Relaxed crystal structures

GeI2 (P-3m1), relaxed in HSE06+D3:
{"group": "P-3m1", "cell": {"a": 4.175, "c": 6.716}, "sites": [["Ge", "1a", 0, 0, 0], ["I", "2d", "1/3", "2/3", 0.2587]]}
